Relaxed structures from a DFT study of F on As's site in In3AlAs4 (P-43m)

They can include metastable forms and reference structures, such as a clean host or a free molecule. Learned potentials proposed many of the starting structures, and made any amorphous part.

A periodic cell (12 Al, 47 As, 1 F and 36 In atoms), relaxed in r2SCAN+rVV10:
96
Lattice="5.9727 11.9455 5.9727 5.9727 5.9727 -11.9455 -5.9727 11.9455 -5.9727" pbc="T T T"
In 2.977 11.966 -14.923
In 0.011 14.999 -14.923
As 1.517 16.706 -13.593
In 2.965 15.045 -12.071
Al 0.048 17.904 -11.992
In 3.029 20.889 -11.951
Al -0.028 11.986 -11.927
Al 5.985 23.913 -11.926
F 6.327 7.129 -10.785
As 4.526 10.494 -10.588
As 1.435 13.45 -10.564
As -1.416 16.505 -10.534
As 4.534 16.505 -10.548
As 1.429 19.354 -10.538
As 7.364 19.371 -10.546
As 4.541 22.485 -10.518
As 7.394 25.355 -10.497
In -0.023 8.977 -8.95
In 2.977 11.969 -9.006
In 5.944 14.919 -9.001
In 2.986 17.929 -8.973
In 8.889 17.895 -9.023
In 0.004 20.898 -8.964
In 5.96 20.923 -8.957
In 2.986 23.91 -8.957
In 5.853 9.028 -8.905
In -3.013 11.977 -8.904
In -0.023 14.95 -8.93
As 10.405 19.348 -7.48
As 4.528 7.343 -7.437
As 1.463 10.503 -7.418
As 7.446 10.502 -7.434
As 4.535 13.362 -7.422
As 1.442 16.506 -7.396
As 7.358 16.476 -7.431
As 4.529 19.364 -7.402
As 1.427 22.471 -7.403
As 7.362 22.503 -7.393
As 4.543 25.362 -7.408
As -1.447 13.39 -7.344
In 2.974 2.994 -5.959
In 2.98 8.915 -5.957
Al 0.021 11.925 -6
Al 5.953 11.909 -6.004
In 2.983 14.923 -5.972
In 8.88 14.873 -6.015
Al 0.027 17.936 -5.954
Al 5.947 17.912 -5.99
Al 11.678 17.927 -5.958
In 2.987 20.929 -5.957
In 8.89 20.886 -6.011
Al -0.018 5.986 -5.941
In -3.007 9.018 -5.945
In -2.991 14.594 -5.508
As 4.537 10.496 -4.557
As 7.355 13.335 -4.554
As 1.436 7.356 -4.477
As -1.447 10.588 -4.535
As 1.419 13.38 -4.545
As 10.391 16.407 -4.549
As -1.375 16.48 -4.544
As 4.534 16.494 -4.544
As 7.351 19.35 -4.549
As 1.43 19.391 -4.505
As 4.521 22.502 -4.513
In -3.01 12.424 -3.348
In -0.027 8.988 -2.987
In 2.984 11.951 -3.002
In 5.955 14.926 -2.99
In -2.933 17.922 -3.025
In 8.886 17.886 -3.01
In 3.004 17.951 -2.974
In 0.028 2.993 -2.921
In 2.977 5.863 -2.882
In 0.064 14.985 -2.937
In 0.006 20.962 -2.932
As -1.402 13.39 -1.458
As -1.416 7.394 -1.419
As 4.558 7.385 -1.427
As 1.44 10.515 -1.433
As 4.539 13.367 -1.425
As 1.484 16.53 -1.378
As 7.361 16.488 -1.406
As -1.422 19.349 -1.425
As 4.532 19.385 -1.391
As 1.365 22.564 -1.327
As 1.525 4.337 -1.221
Al 0.051 5.934 -0.023
In 2.997 8.947 -0.011
Al 5.973 11.948 0.008
Al -0.005 11.95 -0.031
In 3.02 14.938 0.032
As 1.436 7.39 1.42
As 4.542 10.512 1.425
As 7.388 13.382 1.446
As 4.565 16.494 1.482

A periodic cell (12 Al, 47 As, 1 F and 36 In atoms, charge -1, atomic moments summing to 0.6 μB), relaxed in r2SCAN+rVV10:
96
Lattice="5.9727 11.9455 5.9727 5.9727 5.9727 -11.9455 -5.9727 11.9455 -5.9727" pbc="T T T"
In 2.986 11.975 -14.923
In 0.02 15.016 -14.931
As 1.49 16.697 -13.548
As 4.559 13.365 -13.351
As 4.505 19.399 -13.406
As 4.538 25.338 -13.369
In 2.944 15.023 -12.068
Al -0.016 17.899 -11.985
Al 5.908 17.944 -12.003
In 3.016 8.959 -11.925
Al 5.984 11.866 -11.928
Al 0.009 11.982 -11.948
In 3.014 20.963 -11.926
Al 5.981 23.93 -11.927
As 4.509 16.509 -10.557
As 1.408 19.369 -10.556
As 7.326 19.384 -10.583
As 1.488 13.388 -10.55
As 7.385 13.36 -10.523
As -1.436 16.495 -10.506
As 4.562 22.511 -10.481
As 7.402 25.363 -10.504
As 4.701 10.344 -10.448
In 8.84 17.9 -9.067
In -0.008 8.976 -8.962
In 3.054 11.867 -9.008
In -0.007 14.903 -8.97
In 5.921 14.923 -9.004
In 2.954 17.937 -8.992
In 6.305 8.698 -8.935
In 8.963 11.956 -8.948
In 5.983 20.932 -8.937
In 2.983 23.937 -8.948
As 10.373 19.331 -7.535
As 4.535 7.392 -7.423
As 1.435 10.517 -7.403
As 7.402 10.558 -7.371
As -1.454 13.365 -7.4
As 4.517 13.371 -7.418
As 1.407 16.495 -7.424
As 7.345 16.481 -7.44
As 4.52 19.36 -7.424
As 1.41 22.48 -7.417
As 7.421 22.481 -7.373
As 4.559 25.373 -7.406
Al 11.723 17.814 -6.182
In 2.974 3.007 -5.971
Al -0.01 6.007 -5.95
In 2.973 8.931 -5.971
Al -0.04 11.923 -5.983
Al 5.945 11.957 -5.973
In 2.956 14.934 -5.986
In 8.895 14.918 -5.999
Al -0.006 17.931 -5.99
Al 5.944 17.925 -5.996
In 2.986 20.938 -5.986
In -2.995 9.037 -5.943
In -2.963 14.664 -5.624
F -5.277 12.97 -5.28
As 4.514 10.525 -4.552
As 1.382 13.396 -4.557
As 4.519 16.506 -4.555
As 10.442 16.467 -4.576
As 1.432 19.361 -4.575
As 7.37 19.356 -4.566
As 4.545 22.493 -4.555
As 1.392 7.415 -4.477
As -1.603 10.719 -4.481
As 7.361 13.384 -4.534
As -1.401 16.53 -4.533
In -3.273 12.65 -3.281
In -0.125 9.047 -3.019
In 5.954 8.962 -3.007
In 2.948 11.968 -3.007
In 5.951 14.965 -2.98
In 8.931 17.934 -3.005
In 2.989 17.963 -2.981
In -0.035 20.89 -3.039
In 2.959 23.904 -2.999
In 0.015 2.986 -2.942
In 2.933 5.893 -2.907
In 0.017 14.99 -2.947
As 1.384 10.535 -1.454
As 1.384 22.437 -1.488
As 4.522 7.4 -1.445
As 4.518 13.388 -1.44
As 1.459 16.54 -1.398
As 7.378 16.52 -1.419
As 4.531 19.395 -1.402
As 1.495 4.367 -1.259
In 2.936 8.95 -0.039
Al 5.945 11.954 -0.015
In 3.002 14.959 0.021
As 4.498 10.51 1.384
As 7.375 13.385 1.41
As 4.565 16.506 1.462

A periodic cell (12 Al, 47 As, 1 F and 36 In atoms, charge +1, atomic moments summing to 0.5 μB), relaxed in r2SCAN+rVV10:
96
Lattice="5.9727 11.9455 5.9727 5.9727 5.9727 -11.9455 -5.9727 11.9455 -5.9727" pbc="T T T"
F 0.599 19.055 -16.74
As 1.444 16.573 -13.472
As 4.541 13.348 -13.357
As 4.577 19.392 -13.338
As 4.537 25.317 -13.342
In 2.975 14.969 -11.992
Al -0.034 11.954 -11.917
Al 0.018 17.901 -11.943
Al 5.97 17.899 -11.93
In 2.986 20.898 -11.903
Al 5.964 23.882 -11.918
As 4.521 10.478 -10.568
As 1.421 13.398 -10.524
As 7.389 13.366 -10.504
As -1.432 16.481 -10.513
As 4.52 16.49 -10.517
As 1.413 19.337 -10.503
As 7.373 19.349 -10.508
As 4.531 22.467 -10.49
As 7.385 25.313 -10.489
In 2.979 11.942 -8.969
In 5.94 14.92 -8.964
In 8.91 17.89 -8.969
In 5.952 26.882 -8.955
In 5.848 9.01 -8.892
In 8.965 11.971 -8.948
In -0.016 14.94 -8.924
In 2.972 17.913 -8.942
In 5.949 20.898 -8.939
In 2.967 23.89 -8.936
In 8.94 23.878 -8.937
As 4.525 7.329 -7.423
As 1.444 10.489 -7.402
As 7.424 10.489 -7.413
As -1.443 13.328 -7.369
As 4.529 13.355 -7.4
As 1.421 16.49 -7.37
As 7.36 16.472 -7.4
As 4.521 19.342 -7.382
As 10.444 19.332 -7.416
As 1.414 22.451 -7.382
As 7.358 22.475 -7.379
As 4.529 25.329 -7.385
In 2.983 8.921 -5.953
Al 0.028 11.92 -5.969
Al 5.945 11.91 -5.977
In 2.979 14.916 -5.957
In 8.897 14.894 -5.976
Al 5.941 17.899 -5.965
In 8.885 20.87 -5.991
Al -0.023 5.962 -5.937
Al 0.017 17.941 -5.944
Al 11.782 17.94 -5.91
In 2.974 20.904 -5.947
In -2.9 14.855 -5.808
As -1.443 10.523 -4.56
As 1.425 7.364 -4.496
As 4.531 10.489 -4.536
As 7.363 13.335 -4.537
As 1.422 13.363 -4.527
As 10.432 16.437 -4.528
As -1.379 16.514 -4.474
As 4.527 16.477 -4.527
As 7.352 19.333 -4.529
As 1.419 19.374 -4.485
As 4.518 22.469 -4.51
In -2.92 12.089 -3.053
In 5.961 8.946 -2.966
In -0.019 8.957 -2.962
In 2.981 11.934 -2.976
In 5.945 14.907 -2.974
In 2.993 17.926 -2.964
In 8.882 17.87 -2.989
In 5.944 20.9 -2.966
In 2.935 23.875 -2.954
In -0.011 2.958 -2.947
In 2.985 5.909 -2.918
In 0.062 14.954 -2.938
In -0.014 20.94 -2.922
As 4.537 7.385 -1.403
As 1.423 10.507 -1.415
As 4.528 13.355 -1.407
As 1.463 16.507 -1.376
As 7.358 16.466 -1.395
As 4.53 19.354 -1.389
As 1.451 4.422 -1.318
As 1.371 22.528 -1.328
Al 0.022 5.949 0.009
In 2.98 8.949 0.016
Al 5.957 11.928 0.018
In 2.997 14.919 0.038
In 8.938 14.919 0.022
In 2.942 20.904 0.016
As 4.53 10.505 1.449
As 7.378 13.362 1.448
As 4.546 16.479 1.476

A periodic cell (6 Al, 23 As, 1 F and 18 In atoms), relaxed in r2SCAN+rVV10:
48
Lattice="-5.9727 -5.9727 5.9727 -5.9727 5.9727 5.9727 -5.9727 0 -11.9455" pbc="T T T"
As -7.496 1.405 -7.417
As -10.474 -1.656 -7.147
Al -5.946 0.009 -6.081
Al -11.944 -0.04 -5.964
In -9.02 3.041 -5.961
In -8.961 -3.371 -5.524
F -11.676 -4.706 -4.761
As -7.339 -1.446 -4.634
As -4.603 1.473 -4.602
As -10.547 1.436 -4.543
In -8.888 -0.004 -3.094
In -3.074 0.004 -3.071
In -12.12 -2.947 -2.961
In -5.933 -2.948 -3.002
In -11.934 3.049 -2.971
In -14.96 0.041 -2.926
As -10.419 4.788 -1.693
As -10.432 -1.49 -1.54
As -7.407 1.444 -1.472
As -4.536 -1.405 -1.418
As -13.358 1.464 -1.408
As -16.584 -1.292 -1.311
In -8.988 3.099 -0.162
Al -11.895 -0.036 -0.104
In -8.905 -3.03 -0.027
Al -5.991 0.03 0.012
Al -0.301 0.068 0.056
As -10.497 1.484 1.323
As -13.378 -1.363 1.367
As -7.394 -1.438 1.429
As -7.438 4.551 1.396
As -1.558 -1.498 1.46
As -4.584 1.418 1.533
In -14.921 0.463 2.577
In -8.967 0.04 2.92
In -5.973 -2.964 3.046
In -11.987 -2.928 2.956
In -6.009 3.07 3.042
In -3.1 -0.149 3.096
As -7.535 -4.526 4.463
As -10.525 -1.398 4.513
As -13.337 1.429 4.488
As -7.399 1.406 4.536
In -9.051 -3.022 5.968
Al -11.967 0.001 5.954
In -9.014 2.916 5.957
As -7.491 -1.425 7.377
As -10.569 1.417 7.43

A periodic cell (6 Al, 23 As, 1 F and 18 In atoms), relaxed in r2SCAN+rVV10:
48
Lattice="-5.9727 -5.9727 5.9727 -5.9727 5.9727 5.9727 -5.9727 0 -11.9455" pbc="T T T"
In -8.902 -0.044 -8.864
As -7.234 1.523 -7.554
As -10.454 -1.497 -7.26
Al -11.931 -0.002 -5.956
Al -5.978 0.067 -6.011
In -8.921 2.957 -6.035
In -9.215 -3.096 -5.458
F -11.057 -5.214 -4.981
As -7.379 -1.377 -4.56
As -13.264 -1.485 -4.498
As -10.495 1.443 -4.519
As -4.553 1.487 -4.547
In -11.463 -3.067 -3.248
In -5.929 -2.921 -3.019
In -8.897 0.039 -2.957
In -3.002 0.039 -3
In -14.838 -0.034 -2.915
In -12.003 2.963 -2.942
As -10.534 4.627 -1.5
As -10.481 -1.381 -1.416
As -4.515 -1.414 -1.424
As -7.358 1.472 -1.404
As -13.506 1.524 -1.247
In -8.932 -2.928 0.032
Al -11.957 0.044 -0.021
Al -5.938 0.009 0.019
In -8.958 3.045 -0.047
As -13.408 -1.376 1.402
As -10.489 1.46 1.408
As -7.416 4.568 1.422
As -7.337 -1.431 1.472
As -4.494 1.385 1.478
In -5.983 2.963 2.941
In -5.903 -2.991 3.049
In -11.947 -2.919 3.002
In -8.933 0.016 2.978
In -14.882 0.11 2.997
As -7.401 -4.553 4.544
As -7.384 1.428 4.546
As -4.545 4.49 4.5
As -10.473 -1.414 4.568
As -13.317 1.51 4.566
Al -6.09 5.795 5.899
In -8.921 -2.996 6.024
Al -11.922 0.004 5.991
In -9.005 2.918 5.968
As -7.481 4.455 7.412
As -10.483 1.374 7.465

A periodic cell (6 Al, 23 As, 1 F and 18 In atoms, charge -1, atomic moments summing to 0.6 μB), relaxed in r2SCAN+rVV10:
48
Lattice="-5.9727 -5.9727 5.9727 -5.9727 5.9727 5.9727 -5.9727 0 -11.9455" pbc="T T T"
In -8.984 -0.099 -8.852
As -7.412 1.448 -7.423
As -10.418 -1.628 -7.196
Al -5.982 0.007 -6.037
In -8.94 3.03 -5.95
Al -11.906 -0.092 -5.924
In -8.889 -3.295 -5.617
F -11.43 -4.921 -5.075
As -4.617 1.521 -4.608
As -13.202 -1.613 -4.454
As -7.34 -1.421 -4.542
As -10.491 1.426 -4.544
In -3.105 0.015 -3.099
In -11.58 -3.29 -2.991
In -5.936 -2.971 -2.952
In -14.82 -0.089 -2.98
In -8.912 0.006 -2.988
In -11.894 3.034 -2.994
As -10.446 4.758 -1.619
As -10.455 -1.419 -1.407
As -4.51 -1.421 -1.407
As -13.325 1.445 -1.446
As -7.373 1.465 -1.438
Al -0.258 -0.093 -0.148
In -8.991 3.084 -0.129
In -8.873 -2.956 0.02
Al -11.935 -0.008 -0.014
Al -5.947 0.026 0.013
As -10.486 1.485 1.38
As -7.433 4.533 1.418
As -7.319 -1.423 1.479
As -13.502 -1.241 1.474
As -4.513 1.402 1.488
In -15.154 0.67 2.686
In -5.899 -3.015 3.047
In -12.013 -2.871 2.956
In -8.944 0.027 2.958
In -5.983 2.978 2.995
As -7.528 -4.552 4.415
As -13.357 1.43 4.538
As -10.486 -1.422 4.552
As -7.363 1.374 4.574
As -4.564 4.559 4.55
In -8.92 -2.999 6.007
Al -11.954 -0.016 5.97
In -8.987 2.897 5.977
As -10.492 1.343 7.443
As -7.487 4.474 7.405

A periodic cell (6 Al, 23 As, 1 F and 18 In atoms, charge +1, atomic moments summing to 0.5 μB), relaxed in r2SCAN+rVV10:
48
Lattice="-5.9727 -5.9727 5.9727 -5.9727 5.9727 5.9727 -5.9727 0 -11.9455" pbc="T T T"
In -8.97 -0.108 -8.946
As -7.405 1.368 -7.42
As -10.446 -1.572 -7.29
Al -11.885 -0.03 -5.987
Al -5.906 -0.016 -6.023
In -8.975 2.973 -5.991
In -8.906 -3.17 -5.807
F -10.949 -4.916 -5.099
As -7.325 -1.461 -4.566
As -4.554 1.45 -4.562
As -13.341 4.536 -4.561
As -10.506 1.416 -4.534
In -8.868 0.016 -3.053
In -2.987 -0.005 -3.042
In -11.919 3.014 -2.979
In -12.085 -2.802 -2.794
As -10.429 4.669 -1.586
As -7.362 1.431 -1.452
As -10.372 -1.416 -1.432
As -4.477 -1.434 -1.435
As -13.345 1.389 -1.445
In -8.922 3.053 -0.097
In -8.885 -3.03 0.022
Al -11.873 -0.006 -0.034
Al -5.941 -0.02 -0.022
As -13.358 -1.413 1.356
As -7.347 -1.447 1.429
As -10.453 1.465 1.369
As -7.376 4.543 1.401
As -4.533 1.376 1.46
In -14.845 0.209 2.815
In -8.921 0.007 2.939
In -5.933 -3.004 3.001
In -11.944 -2.946 2.98
In -11.856 2.99 2.984
In -5.978 2.964 2.965
As -7.405 -4.565 4.488
As -10.461 -1.433 4.519
As -13.29 1.441 4.536
As -7.362 1.388 4.536
As -4.537 4.524 4.508
In -8.971 -3.067 5.949
Al -5.992 5.958 5.901
Al -11.888 -0.027 5.963
In -8.904 2.965 5.962
As -7.385 -1.475 7.338
As -10.478 1.428 7.396
In -8.939 -0.032 8.932

A periodic cell (6 Al, 23 As, 1 F and 18 In atoms, charge +1, atomic moments summing to 0.5 μB), relaxed in r2SCAN+rVV10:
48
Lattice="-5.9727 -5.9727 5.9727 -5.9727 5.9727 5.9727 -5.9727 0 -11.9455" pbc="T T T"
In -8.995 -0.095 -8.883
As -7.414 1.406 -7.406
As -10.466 -1.561 -7.236
Al -11.905 -0.007 -5.953
Al -5.884 0.05 -6.018
In -8.986 3.015 -5.986
In -8.843 -3.13 -5.77
F -11.377 -4.794 -4.647
As -7.276 -1.397 -4.566
As -4.498 1.472 -4.555
As -10.485 1.431 -4.528
In -12.046 -2.966 -2.972
In -8.856 0.019 -3.034
In -2.966 0.01 -3.003
In -11.904 3.041 -2.999
In -14.908 0.001 -2.941
As -10.43 4.682 -1.566
As -10.401 -1.487 -1.524
As -4.478 -1.399 -1.405
As -13.301 1.43 -1.435
As -7.351 1.454 -1.441
As -16.519 -1.296 -1.311
Al -11.834 -0.016 -0.085
In -8.913 3.059 -0.077
In -8.878 -2.983 0.007
Al -5.931 0.031 0.023
Al -0.141 0.104 0.104
As -13.305 -1.416 1.334
As -7.339 -1.422 1.442
As -10.442 1.457 1.363
As -7.374 4.568 1.421
As -1.479 -1.454 1.453
As -4.538 1.439 1.527
In -14.726 0.117 2.901
In -5.933 -2.977 3.025
In -11.913 -2.948 2.979
In -8.903 0.029 2.96
In -11.824 3.033 2.966
In -5.956 3.071 3.052
As -7.428 -4.507 4.532
As -10.483 -1.393 4.526
As -13.254 1.499 4.543
As -7.353 1.428 4.553
In -9.008 -3.011 5.972
Al -11.895 0.006 5.986
In -8.946 2.946 5.973
As -7.416 -1.44 7.369
As -10.49 1.426 7.439

A periodic cell (6 Al, 24 As and 18 In atoms), relaxed in HSE06:
48
Lattice="-5.9727 -5.9727 5.9727 -5.9727 5.9727 5.9727 -5.9727 0 -11.9455" pbc="T T T"
As -10.515 -1.428 -7.401
As -7.401 1.431 -7.407
In -8.959 -2.99 -5.974
Al -5.977 0.002 -5.971
In -8.96 2.982 -5.974
As -10.516 -4.543 -4.54
As -7.405 -1.431 -4.542
As -10.517 1.43 -4.54
As -4.544 1.429 -4.541
In -11.944 -2.983 -2.987
In -5.972 -2.986 -2.987
In -8.96 -0.002 -2.985
In -2.986 -0.002 -2.988
In -11.944 2.99 -2.986
In -5.972 2.987 -2.987
As -16.488 -1.428 -1.428
As -10.517 -1.427 -1.426
As -4.542 -1.429 -1.43
As -13.373 1.431 -1.434
As -7.4 1.429 -1.432
As -10.517 4.546 -1.426
In -8.959 -2.99 -0.001
Al -11.949 0.002 0.002
Al -5.971 0.002 0.001
Al -0.001 0.002 0.001
In -8.959 2.983 -0.001
As -13.377 -1.431 1.431
As -7.402 -1.429 1.427
As -1.431 -1.43 1.429
As -10.517 1.429 1.432
As -4.544 1.431 1.434
As -7.402 4.543 1.427
In -5.973 -2.983 2.986
In -14.933 -0.002 2.987
In -8.958 -0.002 2.985
In -2.986 -0.002 2.986
In -5.973 2.989 2.986
As -7.401 -4.543 4.539
As -10.514 -1.429 4.543
As -13.374 1.429 4.54
As -7.401 1.43 4.539
In -8.959 -2.99 5.972
Al -11.943 0.002 5.973
Al -5.974 0.002 5.974
In -8.959 2.982 5.972
As -7.403 -1.43 7.402
As -10.517 1.432 7.407
In -8.959 -0.002 8.959

A periodic cell (6 Al, 23 As, 1 F and 18 In atoms, charge +2), relaxed in HSE06:
48
Lattice="-5.9727 -5.9727 5.9727 -5.9727 5.9727 5.9727 -5.9727 0 -11.9455" pbc="T T T"
As -7.386 -1.4 -10.519
As -7.432 1.376 -7.398
In -8.746 -2.784 -6.211
Al -11.942 0.029 -5.959
In -9.004 2.981 -5.995
Al -11.922 -5.904 -5.944
Al -5.938 0.037 -5.941
F -10.933 -4.849 -4.984
As -7.371 -1.416 -4.507
As -10.505 1.422 -4.533
As -4.518 1.436 -4.513
In -8.942 0.031 -2.986
In -2.97 -0.022 -2.971
In -11.958 2.987 -3.03
In -12.192 -2.767 -2.769
As -13.363 1.378 -1.462
As -10.461 -1.413 -1.408
As -4.535 -1.418 -1.418
As -7.393 1.443 -1.437
As -10.558 4.532 -1.427
In -8.951 -2.997 0.043
Al -11.898 0.039 0.024
Al -5.976 0.006 0.004
In -8.928 2.991 0.006
As -13.359 -1.448 1.368
As -7.394 -1.43 1.432
As -10.47 1.442 1.445
As -7.392 4.56 1.426
As -4.57 1.443 1.451
In -11.927 -2.982 2.992
In -6.002 -3.029 2.958
In -8.931 -0.012 3.002
In -3.026 -0.025 2.95
In -11.881 2.989 2.986
In -5.993 3.01 3.003
In -14.666 -0.252 3.233
As -7.404 -4.55 4.541
As -10.51 -1.423 4.539
As -4.604 -1.446 4.534
As -7.396 1.434 4.55
As -13.326 1.482 4.574
In -9 -3.037 5.939
Al -11.904 0.002 5.995
In -8.93 3.011 5.959
As -7.431 -1.444 7.343
As -10.48 1.455 7.393
In -8.999 -0.028 8.936
As -10.534 -1.404 10.535

A periodic cell (6 Al, 23 As, 1 F and 18 In atoms, charge +1, net moment 1 μB), relaxed in HSE06:
48
Lattice="-5.9727 -5.9727 5.9727 -5.9727 5.9727 5.9727 -5.9727 0 -11.9455" pbc="T T T"
As -7.439 1.381 -7.424
As -10.5 -1.564 -7.281
Al -11.929 -0.02 -5.965
Al -5.909 0.024 -6.024
In -8.996 2.993 -5.997
In -8.824 -3.068 -5.863
F -11.346 -4.83 -4.796
As -7.307 -1.408 -4.552
As -4.53 1.454 -4.564
As -10.505 1.42 -4.546
In -8.901 0.01 -3.037
In -3.005 -0.013 -3.022
In -11.924 3.007 -3.005
In -12.105 -2.893 -2.894
As -10.458 4.645 -1.566
As -10.423 -1.467 -1.488
As -13.334 1.399 -1.451
As -7.384 1.435 -1.453
As -16.538 -1.362 -1.357
As -4.512 -1.426 -1.423
Al -11.874 -0.016 -0.052
In -8.94 3.036 -0.08
In -8.905 -3.006 0.005
Al -5.961 0.006 0.005
Al -0.155 0.036 0.057
As -13.343 -1.434 1.346
As -7.372 -1.442 1.435
As -10.464 1.448 1.374
As -7.404 4.539 1.417
As -4.561 1.422 1.492
In -14.78 0.105 2.894
In -11.939 -2.972 2.972
In -5.972 -3.01 3.009
In -3.052 -0.098 3.024
In -8.937 0.001 2.957
In -11.865 2.995 2.969
In -5.987 3.021 3.025
As -7.461 -4.545 4.508
As -10.508 -1.422 4.52
As -7.39 1.406 4.543
As -13.296 1.467 4.542
In -9.017 -3.033 5.955
Al -11.923 -0.019 5.979
In -8.971 2.938 5.962
As -7.444 -1.45 7.364
As -10.515 1.416 7.422
As -7.468 4.489 7.423
In -8.984 -0.015 8.984

A periodic cell (6 Al, 23 As, 1 F and 18 In atoms), relaxed in HSE06:
48
Lattice="-5.9727 -5.9727 5.9727 -5.9727 5.9727 5.9727 -5.9727 0 -11.9455" pbc="T T T"
In -9.029 -0.159 -8.85
As -7.45 1.384 -7.405
As -10.421 -1.667 -7.147
Al -5.891 -0.01 -6.072
Al -11.892 -0.053 -5.96
In -8.98 3.02 -5.959
In -8.906 -3.37 -5.522
F -11.567 -4.81 -4.783
As -7.297 -1.453 -4.624
As -4.556 1.466 -4.596
As -10.502 1.426 -4.532
In -8.847 -0.015 -3.084
In -3.033 -0.009 -3.063
In -11.897 3.036 -2.958
In -12.102 -2.9 -2.887
In -14.922 0.023 -2.917
As -10.371 4.771 -1.693
As -10.381 -1.48 -1.507
As -7.373 1.435 -1.462
As -4.498 -1.426 -1.417
As -13.322 1.449 -1.401
As -16.546 -1.338 -1.333
In -8.952 3.089 -0.154
Al -11.864 -0.041 -0.081
In -8.857 -3.045 -0.021
Al -5.952 0.01 0.013
Al -0.249 0.012 0.044
As -10.456 1.475 1.333
As -7.354 -1.456 1.438
As -13.345 -1.386 1.378
As -7.4 4.535 1.405
As -4.542 1.395 1.53
In -14.878 0.458 2.577
In -8.928 0.022 2.925
In -11.944 -2.943 2.964
In -11.87 3.008 2.975
In -5.977 3.031 3.035
In -5.933 -2.98 3.06
As -7.49 -4.548 4.473
As -10.478 -1.418 4.519
As -13.294 1.412 4.495
As -7.367 1.387 4.548
In -9.007 -3.043 5.974
Al -11.924 -0.018 5.962
In -8.984 2.897 5.968
As -7.446 -1.439 7.381
As -10.531 1.397 7.446
As -7.497 4.448 7.44

A periodic cell (6 Al, 23 As, 1 F and 18 In atoms, charge -1, net moment 1 μB), relaxed in HSE06:
48
Lattice="-5.9727 -5.9727 5.9727 -5.9727 5.9727 5.9727 -5.9727 0 -11.9455" pbc="T T T"
In -8.978 -0.092 -8.856
As -7.423 1.447 -7.402
As -10.416 -1.619 -7.207
Al -5.982 0.004 -6.025
Al -11.905 -0.091 -5.923
In -8.948 3.032 -5.94
In -8.892 -3.276 -5.625
F -11.231 -4.952 -5.271
As -4.622 1.521 -4.593
As -13.204 -1.615 -4.452
As -7.344 -1.419 -4.524
As -10.502 1.432 -4.533
In -3.11 0.011 -3.091
In -14.825 -0.091 -2.99
In -8.927 0.005 -2.982
In -11.903 3.036 -2.975
In -11.594 -3.26 -2.942
In -5.95 -2.98 -2.94
As -10.447 4.755 -1.606
As -10.461 -1.408 -1.385
As -4.516 -1.429 -1.406
As -13.341 1.438 -1.437
As -7.389 1.47 -1.435
In -8.998 3.085 -0.114
In -8.882 -2.959 0.029
Al -11.95 -0.007 0.008
Al -5.958 0.02 0.008
As -10.497 1.486 1.394
As -7.433 4.539 1.42
As -7.333 -1.422 1.484
As -13.527 -1.235 1.491
As -4.508 1.389 1.472
In -15.179 0.689 2.704
In -5.906 -3.011 3.047
In -12.029 -2.868 2.959
In -8.958 0.022 2.969
In -5.997 2.946 2.967
As -7.525 -4.558 4.413
As -4.558 4.508 4.496
As -10.493 -1.432 4.557
As -13.369 1.427 4.55
As -7.372 1.372 4.575
Al -6.183 5.861 5.774
In -8.918 -3.003 6.005
Al -11.947 -0.006 5.976
In -8.966 2.923 5.986
As -10.483 1.364 7.446
As -7.452 4.504 7.405

A periodic cell (6 Al, 23 As, 1 F and 18 In atoms, charge +1, net moment 1 μB), relaxed in HSE06:
48
Lattice="-5.9727 -5.9727 5.9727 -5.9727 5.9727 5.9727 -5.9727 0 -11.9455" pbc="T T T"
As -7.422 1.377 -7.394
As -10.527 4.555 -7.378
As -10.514 -1.515 -7.326
In -8.812 -2.978 -5.972
Al -5.92 -0.004 -5.982
In -8.964 3 -5.964
Al -11.916 -0.001 -5.947
F -11.08 -4.841 -5.037
As -7.335 -1.429 -4.499
As -10.502 1.434 -4.522
As -4.558 1.462 -4.536
As -13.375 4.534 -4.532
In -8.918 0.022 -2.998
In -3.016 -0.01 -3.015
In -11.922 3.02 -2.973
In -12.085 -2.837 -2.793
As -10.462 4.642 -1.523
As -10.418 -1.424 -1.399
As -4.512 -1.428 -1.409
As -13.34 1.383 -1.438
As -7.384 1.44 -1.43
In -8.935 3.042 -0.054
In -8.896 -3.022 0.039
Al -11.898 -0.004 0.026
Al -5.961 -0.002 0.009
Al -0.059 0.016 -0.019
As -13.389 -1.392 1.419
As -10.466 1.465 1.412
As -7.395 4.547 1.437
As -7.373 -1.433 1.453
As -4.55 1.418 1.474
In -14.925 0.22 2.866
In -5.97 -3.019 2.995
In -11.958 -2.943 3
In -3.016 -0.064 2.998
In -8.938 0.006 2.981
In -11.885 2.969 3.027
In -5.983 2.995 3.009
As -7.439 -4.562 4.503
As -10.488 -1.425 4.547
As -13.32 1.431 4.571
As -7.381 1.409 4.558
In -8.981 -3.042 5.958
Al -11.911 -0.017 5.996
In -8.934 2.972 5.976
As -7.398 -1.468 7.374
As -10.484 1.427 7.418
In -8.964 -0.03 8.962

A periodic cell (6 Al, 23 As, 1 F and 18 In atoms, charge -2), relaxed in HSE06:
48
Lattice="-5.9727 -5.9727 5.9727 -5.9727 5.9727 5.9727 -5.9727 0 -11.9455" pbc="T T T"
In -8.99 -0.099 -8.832
As -7.474 1.449 -7.362
As -10.382 -1.655 -7.18
Al -5.981 0.007 -6.034
Al -11.894 -0.125 -5.913
In -8.955 3.038 -5.911
In -8.807 -3.365 -5.599
F -11.256 -4.949 -5.328
As -4.616 1.529 -4.613
As -7.333 -1.395 -4.536
As -10.504 1.425 -4.532
As -13.172 -1.654 -4.421
In -3.123 0.006 -3.112
In -14.807 -0.103 -3.011
In -8.927 0 -2.974
In -11.874 3.046 -2.979
In -11.558 -3.378 -2.881
In -5.963 -2.956 -2.937
As -10.424 4.773 -1.62
As -13.302 1.435 -1.494
As -10.485 -1.395 -1.384
As -4.512 -1.421 -1.395
As -7.388 1.479 -1.426
In -9.033 3.078 -0.119
In -8.884 -2.925 0.02
Al -11.957 -0.008 0.008
Al -5.956 0.033 0.013
As -1.476 -1.459 1.435
As -10.515 1.486 1.411
As -7.439 4.526 1.41
As -7.324 -1.409 1.496
As -13.546 -1.216 1.512
As -4.5 1.391 1.473
In -15.221 0.826 2.651
In -12.04 -2.872 2.935
In -8.969 0.025 2.978
In -5.994 2.943 2.968
In -5.893 -3.002 3.062
As -7.547 -4.553 4.392
As -13.388 1.442 4.54
As -4.555 4.508 4.492
As -10.505 -1.441 4.561
As -7.365 1.361 4.585
Al -6.205 5.856 5.74
In -8.903 -2.989 6.017
Al -11.964 0.003 5.962
In -8.96 2.922 5.997
As -10.492 1.36 7.443
